Relaxed surfaces of Ba4GaAl5MoO16 (I-4m2)

Miller indices refer to the conventional cell with roughly a = 9.7 Å, c = 9.8 Å. A slab's termination, or an adsorbate's site, needn't be the most stable one. Unless it was free, the lattice is the bulk crystal's, which may come from another functional.

A (101) slab (10 Al, 8 Ba, 2 Ga, 2 Mo and 32 O atoms), relaxed in PBEsol with the first 20 atoms held:
54
Lattice="8.3975 0 0 2.8201 7.9098 0 0 0 29.5614" pbc="T T F"
Ba 5.473 0.976 13.038
Ba 2.757 4.828 13.038
Al 8.336 2.927 13.095
Al 5.556 6.869 13.095
O 8.69 4.287 14.15
O 6.956 6.746 14.15
O 7.9 1.629 14.193
O 4.187 6.894 14.193
O 9.725 6.857 14.257
O 3.9 2.75 14.763
Al 8.356 5.892 14.78
Ga 11.155 7.865 14.799
Mo 4.136 2.916 16.514
O 8.072 5.692 16.503
O 0.372 0.262 16.551
Ba 8.335 2.993 16.559
Ba 5.618 6.845 16.559
O 5.566 3.925 16.812
O 4.371 1.314 17.241
O 2.706 3.676 17.241
O 8.534 6.017 8.459
O 10.875 7.668 9.151
O 2.24 1.58 9.704
Ba 8.541 3.221 9.656
O 6.236 4.397 9.735
Mo 9.528 6.719 9.73
Ba 5.902 6.963 9.656
O 10.089 5.325 10.708
O 8.404 7.714 10.708
Al 2.728 1.923 11.339
Al 5.604 3.951 11.3
O 4.167 2.938 11.637
O 6.946 3.052 12.05
O 5.207 5.518 12.05
O 3.042 0.368 12.128
O 1.369 2.741 12.128
Al 8.333 5.876 18.223
Al 11.167 7.874 18.219
O 9.749 6.874 18.641
O 7.985 1.544 18.909
O 4.136 7.003 18.909
O 8.601 4.306 18.973
O 6.945 6.655 18.973
Ba 5.459 0.968 19.647
Ba 2.745 4.817 19.647
Al 8.271 2.909 19.987
Al 5.518 6.814 19.987
O 3.067 0.281 20.996
O 1.295 2.794 20.996
O 6.83 2.861 20.966
O 4.988 5.472 20.966
O 4.054 2.858 21.239
Al 2.668 1.881 21.279
Ga 5.535 3.903 21.605

A (100) slab (15 Al, 12 Ba, 3 Ga, 3 Mo and 48 O atoms), relaxed in PBEsol with the first 43 atoms held:
81
Lattice="9.6784 0 0 0 9.7327 0 0 0 31.921" pbc="T T F"
O 1.505 2.433 12.626
O 8.174 2.433 12.626
O 0 6.269 12.566
O 4.839 8.743 12.573
O 4.839 5.725 12.739
Ba 2.483 0 13.478
Ba 7.196 0 13.478
Al 0 2.415 13.533
Al 4.839 7.282 13.549
Ba 2.357 4.866 13.604
Ba 7.322 4.866 13.604
O 0 0.858 14.343
O 4.839 1.402 14.515
O 0 3.876 14.509
O 3.335 7.3 14.456
O 6.344 7.3 14.456
Ga 0 0 15.96
Mo 4.839 2.433 15.96
O 3.394 3.464 15.96
O 6.284 3.464 15.96
Al 0 4.866 15.96
O 1.451 5.856 15.96
O 8.227 5.856 15.96
Al 2.428 7.317 15.96
Al 7.251 7.317 15.96
O 1.618 8.874 15.96
O 8.06 8.874 15.96
O 4.839 1.402 17.406
O 0 3.876 17.412
O 3.335 7.3 17.465
O 6.344 7.3 17.465
O 0 0.858 17.578
Ba 2.357 4.866 18.317
Ba 7.322 4.866 18.317
Ba 2.483 0 18.443
Ba 7.196 0 18.443
Al 0 2.415 18.388
Al 4.839 7.282 18.372
O 4.839 5.725 19.182
O 1.505 2.433 19.295
O 8.174 2.433 19.295
O 4.839 8.743 19.348
O 0 6.269 19.355
O 0 0.198 8.259
Al 0 1.684 9.068
Ba 2.381 9.227 9.084
Ba 7.297 9.227 9.084
O 4.839 8.916 9.546
O 1.521 2.187 9.602
O 8.157 2.187 9.602
O 0 6.792 9.65
Al 4.839 0.002 11.088
Al 2.391 2.415 11.091
Al 7.287 2.415 11.091
O 3.206 3.987 11.116
O 6.473 3.987 11.116
O 3.385 0.981 11.171
O 6.294 0.981 11.171
Mo 0 7.454 11.254
Ga 4.839 4.527 11.389
O 1.463 8.468 11.396
O 8.216 8.468 11.396
Ga 4.839 4.527 20.532
O 1.463 8.468 20.525
O 8.216 8.468 20.525
Mo 0 7.454 20.667
Al 4.839 0.002 20.833
O 3.385 0.981 20.75
O 6.294 0.981 20.75
Al 2.391 2.415 20.83
Al 7.287 2.415 20.83
O 3.206 3.987 20.805
O 6.473 3.987 20.805
O 1.521 2.187 22.319
O 8.157 2.187 22.319
O 0 6.792 22.271
O 4.839 8.916 22.375
Ba 2.381 9.227 22.837
Ba 7.297 9.227 22.837
Al 0 1.684 22.853
O 0 0.198 23.662

A (101) slab (10 Al, 8 Ba, 2 Ga, 2 Mo and 32 O atoms), relaxed in PBEsol with the first 19 atoms held:
54
Lattice="8.3975 0 0 2.8201 7.9098 0 0 0 28.5435" pbc="T T F"
O 2.495 1.759 13.042
Ba 8.439 2.913 13.099
O 6.012 4.239 13.091
Mo 9.776 6.893 13.054
Ba 5.577 6.97 13.099
O 11.206 7.902 13.352
O 10.012 5.291 13.781
O 8.346 7.653 13.781
Al 2.757 1.944 14.77
Al 5.577 3.932 14.763
O 4.167 2.939 15.101
O 6.956 3.064 15.418
O 5.222 5.523 15.418
O 3.02 0.354 15.468
O 1.347 2.726 15.468
Ba 5.473 0.976 16.441
Ba 2.757 4.828 16.441
Al 8.336 2.927 16.498
Al 5.556 6.869 16.498
O 9.75 6.875 7.973
Al 11.15 7.862 8.11
Al 8.363 5.897 8.208
O 7.953 1.53 8.565
O 8.745 4.305 8.588
O 6.992 6.792 8.588
O 4.112 6.977 8.565
Al 8.378 2.901 9.57
Al 5.546 6.918 9.57
Ba 5.601 0.872 9.888
Ba 2.703 4.982 9.888
O 3.088 0.368 10.624
O 1.384 2.785 10.624
O 6.996 2.986 10.653
O 5.162 5.587 10.653
O 4.144 2.922 10.821
O 9.561 6.742 11.245
Al 2.757 1.944 11.337
Ga 5.594 3.944 11.363
O 8.728 4.321 17.448
O 7.001 6.77 17.448
O 7.868 1.621 17.546
O 4.169 6.867 17.546
O 9.749 6.874 17.724
O 4.135 2.915 17.86
Al 8.35 5.887 18.196
Ga 11.192 7.892 18.314
Mo 4.002 2.822 19.648
O 7.827 5.519 19.809
O 0.609 0.43 19.94
Ba 8.255 3.028 19.957
Ba 5.625 6.758 19.957
O 4.123 1.125 20.112
O 2.445 3.506 20.112
O 5.34 3.765 20.329

A (110) slab (10 Al, 8 Ba, 2 Ga, 2 Mo and 32 O atoms), relaxed in PBEsol with the first 20 atoms held:
54
Lattice="8.3975 0 0 -2.7573 7.9319 0 0 0 28.8039" pbc="T T F"
Al 0 0 12.344
Ba 5.681 1.931 12.344
Ga 2.82 3.966 12.344
Ba -0.041 6 12.344
O 1.41 0.212 13.37
O 4.23 7.72 13.37
O 3.255 2.603 13.488
O 2.385 5.329 13.488
O 4.199 0 13.638
Al 2.819 1.003 14.06
Al 2.821 6.929 14.06
O 7.254 2.534 14.744
O -1.614 5.398 14.744
Ba 0 0 15.677
O 2.465 1.233 15.766
Mo -1.379 3.966 15.766
O 3.176 6.699 15.766
Ba 2.82 3.966 15.854
O 5.589 3.718 16.787
O 0.051 4.214 16.787
O 3.741 1.401 8.177
O 1.899 6.531 8.177
Ba 2.82 3.966 8.779
O 0.611 2.506 8.995
O 5.029 5.426 8.995
Ba 0 0 9.065
Mo 4.199 0 9.139
O 5.594 0.436 10.171
O 0.046 7.496 10.171
Al 0.055 2.973 10.578
Al 5.585 4.959 10.578
O -1.379 3.966 10.956
O 1.362 3.969 11.264
O 4.278 3.963 11.264
O -0.278 1.428 11.402
O 5.918 6.504 11.402
Al 2.781 0.985 17.456
Al 2.859 6.947 17.456
O 4.199 0 17.891
O 1.441 0.038 18.091
O 4.199 7.894 18.091
O 3.048 2.541 18.25
O 2.592 5.391 18.25
Ba 5.594 2.066 18.881
Ba 0.046 5.866 18.881
Ga 0 0 19.226
Al 2.82 3.966 19.265
O -0.431 1.411 20.29
O 1.385 3.911 20.265
O 4.255 4.021 20.265
O 6.071 6.521 20.29
Al 0.025 2.99 20.626
O -1.379 3.966 20.641
Al 5.616 4.942 20.626

A (112) slab (15 Al, 12 Ba, 3 Ga, 3 Mo and 48 O atoms), relaxed in PBEsol with the first 29 atoms held:
81
Lattice="8.3975 0 0 0 13.6873 0 0 0 28.9386" pbc="T T F"
Ba 8.294 0 12.435
Ba 0.041 6.844 12.538
O 6.721 11.287 13.037
O 2.495 7.87 13.068
O 2.322 12.543 13.107
O 5.222 3.422 13.236
Al 5.556 1.717 13.495
Al 5.577 5.127 13.467
O 8.386 9.244 14.221
O 4.167 5.817 14.257
O 4.187 1.144 14.433
Ga 2.757 0 14.469
O 1.327 1.144 14.506
O 6.956 1.294 14.469
Ba 2.757 3.511 14.469
O 6.956 5.55 14.469
Al 2.757 6.844 14.469
Ba 2.757 10.177 14.469
Mo 6.956 10.265 14.469
O 1.347 5.817 14.681
O 5.526 9.244 14.717
Al 8.356 1.717 15.443
Al 8.336 5.127 15.472
O 0.293 3.422 15.702
O 3.192 12.543 15.832
O 3.02 7.87 15.871
O 7.191 11.287 15.901
Ba 5.473 6.844 16.401
Ba 5.618 0 16.504
O 0.597 13.126 8.042
Ba 2.377 0.699 8.863
O 7.869 10.482 9.197
O 4.9 1.341 9.268
Al 8.324 12.237 9.318
O 2.597 3.718 9.571
O 8.093 4.263 9.994
Al 8.319 9.068 9.96
O 6.822 12.808 10.162
Ba 5.461 3.351 10.326
Al 5.413 0.169 10.423
O 4.08 8.077 10.484
O 6.967 8.227 10.648
O 1.276 8.317 10.6
Ba 5.527 10.655 10.581
O 1.173 12.291 10.618
Mo 1.209 3.636 10.659
O 4.033 12.729 10.657
O 1.021 1.903 11.005
Ga 5.501 7.243 10.987
Al 2.74 8.625 11.485
Al 2.651 12.001 11.475
O 3.115 10.307 11.756
O 5.844 1.108 11.877
O 5.939 5.788 11.855
O 1.563 4.538 12.154
O 3.952 4.538 16.785
O 8.068 1.108 17.061
O 7.973 5.788 17.084
O 2.4 10.307 17.182
Al 2.774 8.625 17.453
Al 2.864 12.001 17.464
O 4.494 1.903 17.933
Ga 0.013 7.243 17.952
Mo 4.305 3.636 18.28
O 6.945 8.227 18.291
O 4.238 8.317 18.338
O 4.341 12.291 18.32
O 1.482 12.729 18.282
Ba 8.385 10.655 18.358
Al 0.102 0.169 18.516
O 1.435 8.077 18.454
Ba 0.053 3.351 18.613
O 7.09 12.808 18.776
O 5.819 4.263 18.945
Al 5.593 9.068 18.978
O 2.918 3.718 19.367
Al 5.588 12.237 19.621
O 0.614 1.341 19.671
O 6.043 10.482 19.741
Ba 3.138 0.699 20.076
O 4.917 13.126 20.896

A (213) slab (20 Al, 16 Ba, 4 Ga, 4 Mo and 64 O atoms), relaxed in PBEsol with the first 54 atoms held:
108
Lattice="8.3975 0 0 -2.8201 20.9105 0 0 0 28.7001" pbc="T T F"
Ba -0.104 1.119 12.135
O -0.011 10.533 12.137
O 0.293 18.537 12.099
Al 5.577 6.348 12.176
Ba 2.757 11.496 12.203
Mo -1.441 11.584 12.186
Al -0.041 16.813 12.168
O 5.222 4.63 12.273
O 5.526 10.627 12.623
O 4.167 7.176 12.822
Al 2.757 8.224 12.835
Al 5.556 3.005 12.851
O 2.322 0.123 13.012
O 6.956 6.953 13.081
O 3.192 14.078 13.092
O 1.347 7.256 13.238
O 3.9 19.787 13.182
O -1.206 12.858 13.398
Ba 2.757 4.951 13.467
Ba 5.618 15.329 13.535
O 4.187 2.621 13.88
O 6.956 2.775 13.888
O -0.326 16.437 13.86
O 1.327 2.635 13.952
O 3.02 9.497 14.017
Ga 2.757 1.504 14.133
Al -0.062 6.729 14.145
O 0.293 5.098 14.695
Ba 5.473 8.59 14.731
O 5.566 18.005 14.733
Al -0.041 3.374 14.764
Al 2.756 13.82 14.772
Ba -0.063 18.968 14.799
Mo 4.136 19.055 14.782
O 2.402 12.102 14.869
O 2.706 18.099 15.219
Al 2.736 10.477 15.447
O 1.347 14.648 15.418
Al -0.063 15.695 15.431
O -0.498 7.594 15.608
O 3.192 0.64 15.688
O 4.136 14.425 15.676
O 3.9 6.348 15.778
O -1.473 14.728 15.834
O 4.371 20.33 15.994
Ba 5.618 1.89 16.131
Ba -0.063 12.423 16.063
O -0.326 2.998 16.456
O 1.367 10.092 16.476
O 6.905 10.106 16.548
O 4.136 10.247 16.484
O 0.2 16.969 16.612
Ga -0.063 8.976 16.729
Al 5.515 14.2 16.741
O -2.132 20.614 7.97
Ba 2.496 1.217 8.452
O 2.614 4.156 8.594
O 4.868 1.941 8.831
O -0.241 4.7 8.877
Al 5.516 20.003 9.375
Ba 5.54 4.364 9.494
O 5.032 18.24 9.547
Mo 1.245 4.254 9.699
O 3.977 20.724 10.009
Al 5.414 0.963 10.135
O 1.094 2.591 10.346
O 6.149 6.594 10.543
Al 5.524 17.048 10.609
O 1.201 20.751 10.554
O 6.649 12.361 10.669
O -1.695 20.194 10.693
Ba 2.675 18.712 10.767
O 1.573 5.417 11.004
Ba 0.061 7.812 10.96
O 1.27 16.011 11.328
O 2.372 9.188 11.429
O -1.537 16.389 11.382
O 5.89 2.026 11.45
O 4.175 16.333 11.474
Al -0.172 20.173 11.516
Ga 2.74 15.385 11.962
Al 5.523 10.987 17.002
Ba 2.717 16.293 17.11
O 4.565 3.964 17.317
O 5.905 12.601 17.303
Al 2.866 0.391 17.392
Mo 4.377 5.738 17.365
O -0.45 19.577 17.445
Ba 0.046 5.535 17.498
O 5.914 6.48 17.845
Al -0.063 17.995 18.043
O 1.481 1.237 18.078
Al 0.104 2.4 18.074
O 5.033 15.19 18.12
O 4.362 0.754 18.181
O 3.06 5.975 18.519
O 7.096 1.415 18.562
Ba 5.558 20.166 18.552
Ga 5.575 16.685 18.839
O 1.435 17.849 18.924
O 0.624 3.764 18.982
O 4.118 17.736 18.994
O -1.358 17.545 19.143
Al 5.577 1.019 19.475
Al 2.768 18.717 19.476
Ba 3.101 3.27 19.555
O 3.228 20.236 19.978
O 4.887 2.11 20.574
